Relaxed surfaces of Sr2Zn3PtYK (P-3m1)

Miller indices refer to the conventional cell with roughly a = 4.4 Å, c = 30.4 Å. A slab's termination, or an adsorbate's site, needn't be the most stable one. Unless it was free, the lattice is the bulk crystal's, which may come from another functional.

A (10-14) slab (6 K, 6 Pt, 12 Sr, 6 Y and 18 Zn atoms), relaxed in r2SCAN+rVV10 with the first 26 atoms held:
48
Lattice="4.4308 0 0 0 34.2508 0 0 0 28.0005" pbc="T T F"
Zn 0 21.946 11.849
K 0 10.749 11.959
Sr 0 27.936 11.99
Sr 2.215 19.525 12.066
Pt 2.215 25.483 12.191
Pt 0 0.171 12.379
Sr 0 6.128 12.504
K 2.215 14.904 12.611
Sr 2.215 31.968 12.58
Zn 2.215 3.707 12.721
Zn 0 24.96 13.36
Zn 0 3.07 13.833
Y 2.215 22.926 13.771
Y 2.215 1.007 14.229
Zn 0 20.864 14.168
Zn 0 33.224 14.641
Zn 2.215 20.227 15.279
K 2.215 9.029 15.389
Sr 2.215 26.216 15.42
Sr 0 17.806 15.496
Pt 0 23.763 15.621
Pt 2.215 32.702 15.81
Sr 2.215 4.408 15.934
K 0 13.185 16.041
Sr 0 30.249 16.011
Zn 0 1.987 16.152
Zn 0 2.806 8.021
K 2.215 12.765 8.433
Sr 0 21.282 8.769
K 0 16.866 8.905
Pt 2.215 2.09 9.124
Sr 0 33.942 9.064
Zn 0 5.204 9.314
Zn 2.215 4.623 10.26
Y 0 24.604 10.516
Zn 2.215 22.616 10.687
Y 0 2.657 10.939
Zn 2.215 0.617 11.189
Zn 2.215 23.317 16.813
Y 0 21.274 17.059
Zn 2.215 1.342 17.321
Y 0 33.585 17.479
Zn 2.215 19.308 17.741
Zn 0 18.724 18.686
Pt 2.215 21.839 18.875
Sr 0 24.237 18.938
Sr 0 2.654 19.226
Zn 0 21.118 19.974
